Relaxed structures: amorphous SiO2/HfO2 with an oxide layer of 75% W and 25% Gd

Each slab has the added oxide between SiO2 below and HfO2 above. Learned potentials melted, quenched and relaxed it. DFT then relaxed only its middle, for up to 12 steps.

A slab (Gd2Hf24O117Si24W6), relaxed in r2SCAN:
173
Lattice="10.5 0 0 0 10.5 0 0 0 30" pbc="T T F"
O 0.84 8.941 5.018
O 9.098 7.178 5.26
O 5.346 7.885 5.337
O 3.725 9.862 5.281
O 8.989 4.465 5.522
O 6.382 10.398 5.472
O 1.665 0.791 5.585
O 8.192 1.866 5.678
O 2.261 3.598 5.749
O 4.191 5.452 5.713
O 6.791 5.821 5.738
Si 2.143 9.735 5.722
Si 9.937 8.491 5.797
Si 5.168 9.394 5.905
O 8.937 9.77 5.886
Si 8.383 5.905 6.007
Si 5.375 6.476 6.136
Si 7.77 0.373 6.186
Si 1.586 2.216 6.347
Si 9.028 3.075 6.374
Si 2.922 4.879 6.541
O 0.037 2.566 6.553
O 1.899 6.135 6.78
O 2.336 8.826 7.083
O 10.449 7.977 7.251
O 5.347 9.317 7.533
O 8.534 5.994 7.632
Si 1.474 7.513 7.56
O 2.355 1.893 7.733
O 5.153 6.781 7.733
O 7.542 0.557 7.781
O 8.458 3.424 7.872
O 3.437 4.273 7.972
Si 5.214 8.133 8.648
Si 8.52 4.809 8.742
Si 2.932 2.97 8.787
O 1.689 7.291 9.142
Si 8.167 0.517 9.241
O 9.671 1.063 9.506
O 9.951 4.94 9.55
O 8.381 9.448 9.465
O 6.425 7.823 9.646
O 4.057 2.168 9.676
O 4.056 8.575 9.658
O 1.829 3.477 9.86
O 7.402 4.726 9.949
O 8.827 7.086 10.178
O 0.628 9.402 10.182
O 7.184 1.161 10.346
Si 7.784 8.27 10.338
Si 1.352 8.007 10.563
Si 10.482 0.291 10.71
Si 9.835 6 10.769
O 1.026 1.378 11.209
Si 4.113 1.693 11.246
Si 3.967 8.96 11.235
O 4.051 0.064 11.384
Si 1.582 2.886 11.353
O 0.575 6.81 11.37
Si 7.543 4.632 11.585
O 2.507 8.402 11.613
Si 6.981 1.711 11.867
O 7.611 8.707 11.869
O 5.451 2.142 11.99
O 9.015 5.281 11.998
O 9.594 10.414 11.989
O 3.003 2.548 12.056
O 7.754 3.117 12.081
O 5.016 8.091 12.146
O 0.698 3.937 12.176
O 6.387 5.494 12.329
O 3.704 5.699 12.425
Si 8.35 9.811 12.825
O 7.352 0.6 12.973
W 4.996 6.491 13.195
W 0.032 4.735 13.811
O 8.762 9.077 14.161
O 9.53 6.184 14.343
O 3.805 7.734 14.321
O 1.016 8.301 14.442
O 9.833 3.409 14.611
O 1.585 5.048 14.6
O 6.51 7.071 14.663
O 4.721 5.419 14.854
Hf 8.546 7.563 15.395
W 2.466 8.338 15.355
O 2.813 10.11 15.793
O 8.814 0.952 16.22
O 2.877 2.514 16.172
W 5.905 6.059 16.263
O 7.643 5.854 16.536
O 7.397 9.102 16.478
Gd 2.662 4.774 16.6
O 2.286 7.192 16.729
O 9.791 7.619 16.949
W 2.576 1.044 17.089
O 0.838 0.59 17.235
O 0.689 4.292 17.176
O 5.31 7.478 17.212
O 5.067 4.753 17.322
W 8.02 0.009 17.396
O 4.125 0.482 17.876
O 7.085 1.299 18.422
O 9.351 9.813 18.511
Hf 0.096 7.769 18.686
O 2.091 1.847 18.91
Hf 0.545 4.025 19.022
O 2.821 4.324 18.972
O 9.897 2.344 19.059
O 6.709 5.926 19.126
O 1.374 9.277 19.147
O 6.806 9.39 19.075
Hf 5.654 7.699 19.248
Hf 0.335 0.646 19.331
O 0.936 6.098 19.292
Hf 5.354 0.498 19.52
O 4.933 2.522 19.526
Hf 5.14 4.515 19.516
O 4.21 6.408 19.768
O 4.339 9.089 19.753
O 9.266 4.577 20.033
O 9.147 7.652 20.127
Gd 8.142 2.405 20.426
Hf 2.524 5.758 20.64
Hf 8.002 5.889 20.645
Hf 3.084 2.541 20.665
Hf 8.094 9.416 20.674
Hf 2.659 9.481 20.728
O 9.326 0.439 20.753
O 3.912 0.698 20.929
O 6.726 4.228 21.019
O 6.717 0.537 21.101
O 1.426 0.622 21.102
O 1.416 3.981 21.089
O 6.713 7.683 21.103
O 4.008 4.271 21.184
O 1.834 7.649 21.194
O 2.656 2.376 22.766
O 7.905 2.387 22.758
O 2.658 5.882 22.765
O 7.908 5.873 22.758
O 2.654 9.378 22.766
O 7.903 9.375 22.757
O 0.131 2.38 22.952
O 5.378 2.38 22.953
O 0.134 5.881 22.957
O 5.381 5.879 22.951
O 0.128 9.38 22.952
O 5.377 9.38 22.953
Hf 1.248 0.63 23.248
Hf 6.494 0.63 23.241
Hf 1.25 4.13 23.248
Hf 6.502 4.13 23.243
Hf 6.497 7.63 23.24
Hf 1.25 7.631 23.25
Hf 3.916 2.378 24.348
Hf 9.163 2.379 24.342
Hf 3.918 5.878 24.346
Hf 9.163 5.877 24.344
Hf 3.913 9.378 24.349
Hf 9.161 9.378 24.341
O 2.622 0.628 24.72
O 7.871 0.631 24.706
O 2.627 4.131 24.718
O 7.874 4.131 24.719
O 2.624 7.631 24.722
O 7.872 7.627 24.71
O 5.064 0.629 24.773
O 10.311 0.629 24.77
O 5.069 4.129 24.771
O 10.316 4.128 24.772
O 5.067 7.628 24.77
O 10.313 7.631 24.773

A slab (Gd2Hf24O117Si24W6), relaxed in r2SCAN:
173
Lattice="10.5 0 0 0 10.5 0 0 0 31" pbc="T T F"
O 9.739 0.756 5.474
O 1.187 9.284 5.604
O 9.006 8.667 5.802
O 8.738 3.546 5.901
O 8.251 6.157 5.886
Si 10.173 9.781 6.06
O 3.973 8.956 6.203
O 6.047 0.08 6.319
O 2.245 6.961 6.261
Si 9.345 2.083 6.385
O 5.645 2.652 6.411
O 3.972 4.904 6.41
O 6.487 8.022 6.472
Si 2.411 8.58 6.476
Si 8.047 7.609 6.599
Si 8.325 4.835 6.823
O 3.032 2.526 6.929
Si 5.438 9.182 6.879
Si 4.377 3.445 7.042
Si 6.451 1.424 7.123
O 0.265 2.458 7.051
O 8.058 1.578 7.245
Si 2.793 5.747 7.189
Si 1.647 2.975 7.683
O 1.712 4.614 7.661
O 6.914 4.845 7.67
O 10.213 9.863 7.681
O 9.506 5.06 7.935
O 2.159 9.079 8.012
O 8.411 7.379 8.208
O 3.34 6.514 8.502
O 5.422 9.258 8.522
O 4.755 3.789 8.603
O 0.404 7.352 8.605
Si 0.667 8.96 8.625
O 5.941 1.275 8.656
Si 9.608 6.411 8.834
O 1.731 2.239 9.113
Si 6.05 4.673 9.051
Si 5.867 10.43 9.542
O 5.479 6.053 9.755
Si 3.928 6.544 9.992
O 0.351 9.435 10.088
O 7.31 10.121 10.238
O 6.89 3.957 10.276
O 9.621 6.049 10.399
O 0.197 3.63 10.547
Si 1.277 2.439 10.631
O 4.793 0.231 10.713
O 3.627 7.982 10.743
O 3.127 5.486 10.932
O 0.687 1.144 11.369
O 8.045 1.875 11.411
Si 10.153 4.883 11.401
O 2.571 2.841 11.481
Si 0.337 10.086 11.541
Si 7.858 0.276 11.636
Si 7.575 3.414 11.657
O 8.81 4.366 12.131
O 9.273 10.072 12.071
Si 3.008 8.456 12.209
O 1.575 9.264 12.247
Si 4.958 0.27 12.325
O 0.88 5.358 12.366
Si 2.51 5.55 12.435
O 6.563 0.069 12.661
O 4.394 1.691 12.891
O 4.131 9.461 12.874
Si 3.161 2.765 12.971
O 6.619 3.412 13.012
O 2.826 7.046 13.027
O 3.284 4.389 13.328
O 2.079 2.171 14.019
O 8.755 2.334 14.244
O 8.588 7.101 14.719
W 7.215 2.868 14.751
O 0.653 10.434 14.976
O 6.367 1.331 15.084
O 5.675 6.444 15.139
O 3.561 0.278 15.268
W 1.925 0.979 15.467
O 5.038 3.613 15.504
O 7.589 4.673 15.482
W 7.547 6.48 15.911
Gd 5.505 9.944 15.952
W 4.614 5.226 16.094
O 3.83 8.296 16.415
O 2.901 5.379 16.523
O 6.902 8.205 16.575
O 1.453 2.256 16.724
O 7.887 2.563 16.739
O 2.068 10.409 17.439
O 7.899 0.019 17.554
O 5.462 5.399 17.65
O 8.505 6.44 17.559
O 1.499 7.786 17.86
W 2.968 8.793 17.883
O 4.757 10.199 17.907
W 8.255 1.773 18.254
Hf 7.895 8.646 18.294
Hf 1.491 1.636 18.65
O 9.96 0.945 18.716
Gd 1.729 5.657 18.787
O 8.892 3.398 19.072
O 0.994 3.488 19.08
O 3.739 7.257 19.076
O 6.668 1.707 19.201
O 6.831 7.027 19.361
O 3.316 1.737 19.501
O 9.59 8.738 19.494
O 3.47 4.53 19.551
Hf 8.294 5.522 19.639
O 6.691 9.521 19.636
O 3.135 9.607 19.738
Hf 4.917 0.298 19.827
O 6.625 4.378 19.755
Hf 5.071 5.662 19.773
O 10.248 5.739 19.922
Hf 9.912 0.092 20.71
O 0.85 1.543 20.746
Hf 10.318 3.321 20.842
O 1.717 6.944 20.873
O 8.661 1.682 21.031
Hf 3.37 3.132 21.022
Hf 6.889 2.835 21.07
Hf 10.302 7.592 21.124
Hf 3.312 8.1 21.051
Hf 6.763 8.184 21.147
O 5.126 1.812 21.21
O 8.375 6.857 21.255
O 5.024 6.994 21.293
O 0.957 9.398 21.447
O 8.495 4.239 21.508
O 4.977 9.528 21.521
O 1.554 4.079 21.594
O 4.949 4.31 21.562
O 8.48 9.461 21.645
O 3.209 3.015 23.18
O 6.697 3.012 23.183
O 10.184 3.014 23.177
O 3.219 8.266 23.173
O 6.709 8.263 23.178
O 10.199 8.265 23.176
O 3.205 0.294 23.367
O 6.703 0.294 23.375
O 10.2 0.292 23.369
O 3.207 5.541 23.376
O 6.703 5.543 23.381
O 10.202 5.54 23.375
Hf 1.452 4.434 23.66
Hf 4.955 4.428 23.669
Hf 8.449 4.428 23.666
Hf 1.454 9.683 23.653
Hf 4.955 9.679 23.657
Hf 8.451 9.678 23.659
Hf 3.201 1.764 24.761
Hf 6.699 1.765 24.768
Hf 10.196 1.765 24.76
Hf 3.21 7.019 24.761
Hf 6.708 7.019 24.768
Hf 10.205 7.017 24.762
O 1.444 3.064 25.127
O 4.949 3.062 25.146
O 8.443 3.062 25.144
O 1.46 8.317 25.125
O 4.96 8.315 25.136
O 8.456 8.314 25.139
O 1.45 0.624 25.178
O 4.947 0.619 25.184
O 8.452 0.619 25.186
O 1.456 5.877 25.184
O 4.955 5.873 25.193
O 8.458 5.872 25.19

A slab (Gd2Hf24O117Si24W6), relaxed in r2SCAN:
173
Lattice="10.5 0 0 0 10.5 0 0 0 30" pbc="T T F"
O 8.508 2.124 5.185
O 2.84 7.321 5.235
O 8 7.351 5.196
O 0.157 7.94 5.153
O 0.565 1.267 5.34
O 2.162 9.77 5.349
O 5.884 2.443 5.425
O 5.411 6.386 5.4
O 3.276 1.653 5.556
O 7.429 4.682 5.553
O 9.048 9.944 5.551
Si 1.643 8.293 5.732
Si 9.534 1 5.818
Si 9.2 8.319 5.802
Si 7.337 3.072 5.859
Si 6.974 6.236 5.872
Si 1.981 0.748 5.965
Si 3.934 6.487 6.094
O 3.195 5.057 6.319
Si 4.66 1.943 6.374
O 4.979 0.571 7.19
O 1.437 8.235 7.329
O 9.583 1.3 7.422
O 9.196 7.953 7.405
O 7.467 2.858 7.467
O 4.41 3.12 7.464
O 7.012 6.582 7.473
O 4.149 7.168 7.536
O 1.915 0.639 7.61
Si 3.121 4.091 7.607
O 1.792 3.168 7.739
O 7.395 0.229 8.037
Si 8.22 1.629 8.225
Si 5.835 0.018 8.443
Si 8.152 7.243 8.433
Si 1.863 1.843 8.702
O 5.276 9.053 8.842
Si 1.388 7.979 8.901
O 3.168 4.935 8.983
Si 4.328 7.752 9.015
O 0.898 6.425 9.097
O 8.835 6.08 9.294
O 2.862 8.211 9.523
O 3.227 1.941 9.589
O 7.605 8.244 9.583
O 5.818 0.949 9.772
O 0.718 1.55 9.789
O 8.414 2.075 9.758
O 10.162 4.018 9.791
O 0.419 8.931 9.778
Si 10.249 5.621 9.891
O 4.769 6.571 10.097
Si 3.709 5.337 10.45
Si 9.131 3.149 10.726
Si 3.588 2.41 11.11
O 4.231 3.922 11.095
Si 7.632 8.553 11.184
Si 5.969 0.69 11.356
Si 0.82 1.597 11.429
Si 0.209 9.161 11.385
O 8.075 4.152 11.475
O 2.564 5.916 11.454
O 10.408 5.92 11.497
O 6.435 9.613 11.53
O 9.107 9.058 11.575
O 4.536 1.314 11.836
O 0.75 0.076 11.917
O 2.151 2.405 11.87
O 10 2.423 11.883
O 7.41 7.158 12.012
O 7.081 1.51 12.246
O 1.094 8.067 12.198
Si 1.265 6.465 12.257
W 7.63 5.455 12.755
O 6.09 5.044 13.36
O 1.338 5.991 13.804
O 8.569 10.315 13.795
W 7.386 1.026 14.06
O 5.621 0.48 14.239
O 8.658 5.381 14.162
O 2.66 1.031 14.43
O 8.214 2.502 14.629
O 4.742 2.942 14.804
W 4.138 1.314 15.245
W 1.383 5.504 15.627
O 9.668 8.821 15.737
O 0.416 4.06 15.911
O 3.068 5.199 16.058
O 4.548 10.006 16.142
O 7.381 10.407 16.228
Gd 8.601 3.829 16.44
O 6.08 7.73 16.438
O 0.693 6.716 16.692
Gd 5.141 4.038 16.793
O 10.178 0.876 16.888
O 7.039 5.271 16.861
O 3.745 1.897 16.968
W 9.193 9.859 17.01
O 6.886 2.577 17.072
W 5.959 9.382 17.083
O 7.645 8.809 18.137
Hf 6.983 6.666 18.263
O 10.007 8.963 18.439
O 5.633 0.323 18.486
O 5.048 5.704 18.501
O 8.993 3.246 18.637
O 8.961 6.158 18.563
O 5.149 8.351 18.643
O 1.754 0.546 18.729
O 8.685 0.662 18.8
O 1.765 3.016 18.787
O 1.937 5.773 18.784
O 2.018 8.267 18.819
O 5.159 3.026 18.874
Hf 0.073 1.683 19.038
Hf 3.396 1.757 19.012
Hf 7.049 1.86 18.958
Hf 0.288 7.021 18.951
Hf 3.555 6.965 19.217
O 7.027 5.526 20.047
Hf 8.849 4.531 20.214
Hf 8.722 9.607 20.233
Hf 1.79 9.665 20.232
O 3.664 0.232 20.327
Hf 1.806 4.366 20.287
Hf 5.305 4.426 20.298
Hf 5.445 9.622 20.311
O 0.083 5.542 20.434
O 0.01 0.276 20.509
O 7.041 0.342 20.572
O 7.113 3.079 20.634
O 3.607 5.524 20.638
O 0.048 3.002 20.693
O 3.492 2.982 20.717
O 0.069 8.203 20.686
O 7.11 8.285 20.688
O 3.663 8.237 20.771
O 1.831 4.134 22.358
O 5.329 4.14 22.355
O 8.83 4.135 22.353
O 1.832 9.382 22.357
O 5.33 9.389 22.353
O 8.827 9.385 22.354
O 1.829 1.605 22.549
O 5.329 1.612 22.548
O 8.83 1.608 22.55
O 8.83 6.857 22.544
O 1.829 6.855 22.551
O 5.329 6.862 22.554
Hf 0.081 2.722 22.839
Hf 3.579 2.725 22.839
Hf 7.08 2.726 22.836
Hf 0.08 7.971 22.836
Hf 3.578 7.974 22.841
Hf 7.08 7.976 22.837
Hf 1.829 0.135 23.941
Hf 5.329 0.139 23.938
Hf 8.828 0.137 23.939
Hf 1.829 5.385 23.943
Hf 5.329 5.389 23.942
Hf 8.829 5.388 23.936
O 0.079 4.092 24.31
O 3.58 4.093 24.314
O 7.08 4.094 24.31
O 0.078 9.341 24.308
O 3.581 9.343 24.314
O 7.08 9.344 24.312
O 0.079 1.283 24.368
O 3.579 1.285 24.365
O 7.078 1.286 24.363
O 0.076 6.534 24.365
O 3.577 6.535 24.369
O 7.082 6.536 24.364

A slab (Gd2Hf24O117Si24W6), relaxed in r2SCAN:
173
Lattice="10.5 0 0 0 10.5 0 0 0 31" pbc="T T F"
O 2.934 7.616 5.383
O 2.021 5.082 5.536
O 2.283 10.496 5.751
O 10.009 3.853 5.902
O 4.697 5.555 5.941
Si 3.159 6.142 6.067
O 1.854 2.555 6.156
O 7.084 4.106 6.157
Si 1.091 3.98 6.335
Si 2.674 8.983 6.265
O 6.705 0.15 6.515
Si 2.622 1.268 6.735
O 4.266 1.364 6.722
Si 8.585 3.684 6.748
O 9.384 10.019 6.712
Si 6.032 5.204 6.831
O 4.204 9.258 6.842
Si 5.177 0.056 7.122
O 8.49 2.088 7.092
O 6.965 6.523 7.084
O 1.292 8.655 7.096
Si 8.154 0.487 7.243
O 9.471 7.399 7.315
Si 10.236 8.835 7.507
O 2.877 6.383 7.654
O 1.141 4.42 7.901
O 8.774 4.814 7.928
Si 8.352 6.4 7.947
O 2.164 1.002 8.294
O 5.543 4.683 8.305
Si 2.068 5.465 8.717
O 5.476 10.496 8.684
O 8.065 0.122 8.821
O 10.206 9.215 9.088
O 3.195 4.576 9.482
O 8.095 6.831 9.46
Si 4.789 4.668 9.726
Si 2.499 0.6 9.835
O 1.343 6.337 9.896
Si 9.063 10.051 9.923
O 3.448 9.796 9.974
Si 5.043 10.005 10.148
O 3.201 1.91 10.447
O 5.064 6.039 10.541
O 5.318 3.39 10.562
O 5.661 8.614 10.652
O 1.317 0.169 10.815
O 9.444 0.876 10.777
Si 8.437 7.351 10.943
O 8.467 8.968 10.958
O 5.383 0.724 11.187
Si 4.563 2.147 11.285
Si 0.83 6.252 11.447
Si 5.676 7.204 11.448
O 9.795 6.712 11.476
Si 0.206 0.767 11.788
O 0.918 4.675 11.889
O 7.208 6.883 11.871
O 0.698 2.174 12.395
O 1.567 7.097 12.647
O 4.196 2.544 12.789
O 4.883 7.374 12.84
O 10.308 10.231 12.951
W 0.446 3.71 13.46
O 9.221 3.551 13.622
O 7.846 0.31 14.122
Si 1.704 6.633 14.228
Si 4.699 2.172 14.302
Si 4.685 6.741 14.319
Si 9.404 10.387 14.293
O 6.285 2.493 14.378
O 0.676 5.368 14.36
O 3.219 6.045 14.403
O 4.511 0.597 14.572
O 5.84 5.671 14.704
O 1.311 2.892 14.896
O 9.912 1.301 14.995
Gd 6.029 9.764 15.015
Hf 8.054 2.36 15.138
O 9.568 9.099 15.205
O 3.891 3.107 15.332
O 4.702 7.987 15.349
O 1.526 7.64 15.486
O 7.951 4.36 15.721
O 1.688 10.493 15.696
W 1.072 1.569 16.307
W 6.503 5.131 16.437
O 7.166 7.064 16.669
Hf 0.458 9.024 16.681
O 7.999 1.698 16.915
O 4.597 5.595 17.024
O 5.848 3.523 17.053
Gd 3.37 7.391 17.142
O 6.202 10.164 17.121
Hf 3.8 3.74 17.19
O 10.415 2.892 17.337
O 1.924 4.871 17.342
O 10.481 0.441 17.399
O 2.452 2.061 17.369
O 9.697 5.614 17.624
O 9.458 8.248 17.834
O 1.729 8.545 18.115
O 7.221 5.343 18.21
W 0.418 4.538 18.32
W 8.085 7.229 18.325
O 4.351 8.965 18.538
Hf 9.063 1.606 18.608
O 4.595 1.141 18.93
W 5.813 10.31 18.863
O 7.028 8.49 19.12
O 7.261 0.814 19.348
O 3.708 3.765 19.264
O 3.199 6.744 19.417
O 9.04 3.479 19.543
O 1.172 3.108 19.713
O 0.686 5.653 19.734
O 9.906 0.355 19.866
Hf 2.826 8.756 19.888
O 8.498 6.518 20.01
O 2.225 0.153 20.076
Hf 7.473 4.679 20.134
Hf 3.139 1.946 20.154
O 5.945 6.324 20.277
Hf 4.18 5.377 20.472
O 5.738 3.842 20.752
O 5.445 9.686 20.797
O 0.792 8.561 20.95
Hf 0.503 0.069 21.4
Hf 6.478 7.941 21.384
Hf 0.99 6.653 21.485
Hf 0.427 3.392 21.569
O 2.501 5.196 21.635
O 4.379 1.558 21.746
O 1.856 1.878 21.802
O 3.249 8.155 21.756
O 9.786 1.829 21.96
O 7.747 9.287 21.965
O 7.801 4.457 22.052
O 10.23 5.233 22.09
Hf 5.931 0.135 22.636
O 4.888 5.657 22.608
Hf 5.963 3.807 22.762
O 6.831 2.001 22.913
O 7.415 6.954 22.984
O 5.428 8.492 23.245
O 1.9 10.3 23.243
O 1.536 3.656 23.369
O 1.754 6.915 23.383
O 9.911 10.275 23.367
Hf 3.112 1.664 23.505
Hf 8.751 5.343 23.623
O 9.797 7.134 23.621
Hf 8.718 1.521 23.658
O 4.16 3.482 23.658
Hf 3.054 5.276 23.683
Hf 3.343 8.7 23.692
O 4.339 0.124 23.93
O 9.406 3.439 23.862
Hf 8.414 8.643 24.028
O 7.41 10.437 24.026
O 6.842 4.856 24.403
Hf 5.968 6.72 24.482
O 3.973 6.867 24.743
Hf 0.719 10.373 24.956
Hf 0.543 3.488 25.063
Hf 0.657 7.026 25.082
O 1.931 1.705 25.168
O 2.012 8.752 25.322
O 9.927 1.523 25.35
O 1.923 5.131 25.391
O 9.947 5.314 25.403
O 7.244 7.847 25.433
O 9.985 8.784 25.507

A slab (Gd2Hf24O117Si24W6), relaxed in r2SCAN:
173
Lattice="10.5 0 0 0 10.5 0 0 0 31" pbc="T T F"
O 0.076 7.246 5.45
O 2.615 6.814 5.625
O 3.907 4.44 6.03
O 7.717 6.801 5.979
O 5.443 2.107 6.116
O 1.752 9.341 6.091
O 6.523 4.466 6.167
Si 1.427 7.761 6.201
O 3.986 0.092 6.276
O 5.176 6.732 6.268
Si 9.23 7.217 6.379
Si 3.738 6.014 6.458
O 6.92 10.473 6.462
Si 5.208 3.607 6.593
O 9.103 8.836 6.564
Si 6.545 5.991 6.735
Si 5.449 0.635 6.796
Si 2.524 10.424 7.023
O 1.488 1.186 7.249
Si 8.323 10.082 7.232
O 9.348 0.839 7.434
O 9.539 5.99 7.423
O 10.342 3.313 7.463
O 1.266 7.563 7.818
Si 0.108 1.765 7.944
O 3.376 6.123 8.043
O 5.057 3.62 8.21
Si 10.142 4.735 8.243
O 5.37 0.556 8.415
O 6.45 5.825 8.386
O 2.964 9.984 8.542
O 7.96 9.428 8.659
Si 2.001 6.512 8.814
O 1.083 5.178 8.854
Si 5.653 4.68 9.273
Si 4.172 0.146 9.421
O 9.167 4.499 9.528
O 0.229 1.749 9.56
O 3.643 1.485 10.15
O 6.623 3.819 10.228
Si 8.179 9.177 10.222
O 4.492 5.153 10.323
O 2.288 7.125 10.276
O 4.751 9.624 10.507
O 9.73 8.766 10.609
O 7.242 7.989 10.841
O 7.753 0.028 11.01
Si 0.317 2.129 11.139
Si 9.538 4.724 11.097
O 0.305 3.741 11.383
O 9.888 6.249 11.357
Si 3.199 1.682 11.695
O 1.607 1.437 11.812
Si 6.853 3.705 11.81
Si 4.107 4.694 11.836
O 9.529 1.614 11.928
Si 2.473 7.291 11.89
Si 9.983 7.765 11.895
O 3.423 3.248 12.02
O 8.29 4.379 12.091
Si 4.601 9.586 12.127
Si 8.074 1.026 12.218
O 6.917 2.162 12.251
O 3.141 5.864 12.424
O 3.501 8.429 12.386
O 1.015 7.781 12.468
Si 7.117 7.995 12.497
O 4.011 0.562 12.57
O 5.576 4.408 12.606
O 6.032 9.228 12.796
O 8.743 8.145 12.915
O 6.54 6.71 13.186
O 8.135 0.405 13.703
Gd 5.926 5.563 14.871
O 10.082 9.902 15.297
W 8.434 0.075 15.52
O 10.114 6.443 15.508
O 4.378 3.944 15.57
O 4.179 6.743 15.632
O 7.064 9.422 15.684
O 7.738 4.497 15.901
O 7.9 1.721 16.078
O 7.21 6.969 16.122
W 8.76 6 16.519
O 10.123 2.47 17.075
Gd 0.343 8.765 17.111
O 1.355 0.298 17.288
O 2.78 2.549 17.337
W 4.274 3.698 17.316
W 3.859 6.887 17.379
O 2.39 7.89 17.432
O 8.787 10.053 17.488
O 5.835 2.808 17.585
Hf 7.945 2.997 17.636
O 2.848 5.211 17.629
Hf 7.163 8.643 17.572
O 5.324 5.321 17.72
O 8.983 7.416 17.768
O 5.321 7.899 17.81
W 1.067 1.93 17.928
O 9.236 4.748 17.887
O 5.924 10.395 18.045
O 8.071 1.671 19.191
O 1.149 3.458 19.223
O 0.104 9.022 19.3
O 7.363 4.067 19.448
O 0.343 1.188 19.506
O 4.014 3.956 19.492
O 3.927 9.297 19.505
O 4.222 1.35 19.599
O 3.885 6.553 19.565
O 7.353 6.573 19.629
O 7.386 9.326 19.6
O 0.454 6.214 19.655
W 5.318 10.391 19.738
Hf 2.239 5.181 19.822
Hf 9.188 10.379 19.804
Hf 5.686 5.245 19.931
Hf 9.085 5.387 19.876
Hf 7.544 2.593 21.008
O 9.382 3.766 21.008
Hf 0.458 7.909 21.026
Hf 0.636 2.503 21.106
Hf 3.915 2.63 21.123
Hf 3.75 7.972 21.118
Hf 7.386 7.943 21.153
O 6.015 1.114 21.315
O 5.748 3.716 21.312
O 2.077 8.947 21.315
O 5.591 9.047 21.261
O 2.257 3.859 21.369
O 9.175 9.035 21.352
O 9.219 1.229 21.498
O 2.241 6.447 21.501
O 5.687 6.485 21.544
O 9.136 6.53 21.536
O 2.26 1.367 21.57
O 0.482 2.383 23.19
O 3.972 2.382 23.189
O 7.479 2.378 23.187
O 0.485 7.63 23.171
O 3.968 7.63 23.172
O 7.478 7.624 23.169
O 0.48 5.101 23.382
O 3.98 5.101 23.383
O 7.48 5.096 23.373
O 0.483 10.354 23.372
O 3.978 10.355 23.373
O 7.48 10.351 23.366
Hf 2.23 0.974 23.67
Hf 5.731 0.968 23.665
Hf 9.232 0.968 23.665
Hf 2.23 6.218 23.661
Hf 5.731 6.212 23.656
Hf 9.23 6.211 23.656
Hf 0.48 3.631 24.777
Hf 3.98 3.631 24.776
Hf 7.48 3.629 24.773
Hf 0.482 8.878 24.757
Hf 3.978 8.88 24.758
Hf 7.481 8.877 24.752
O 5.73 2.333 25.142
O 9.23 2.331 25.145
O 2.229 7.585 25.136
O 5.728 7.584 25.123
O 9.231 7.581 25.124
O 2.229 2.335 25.152
O 2.23 4.78 25.195
O 5.733 4.777 25.195
O 9.226 4.776 25.194
O 2.23 10.028 25.189
O 5.732 10.024 25.184
O 9.229 10.021 25.182
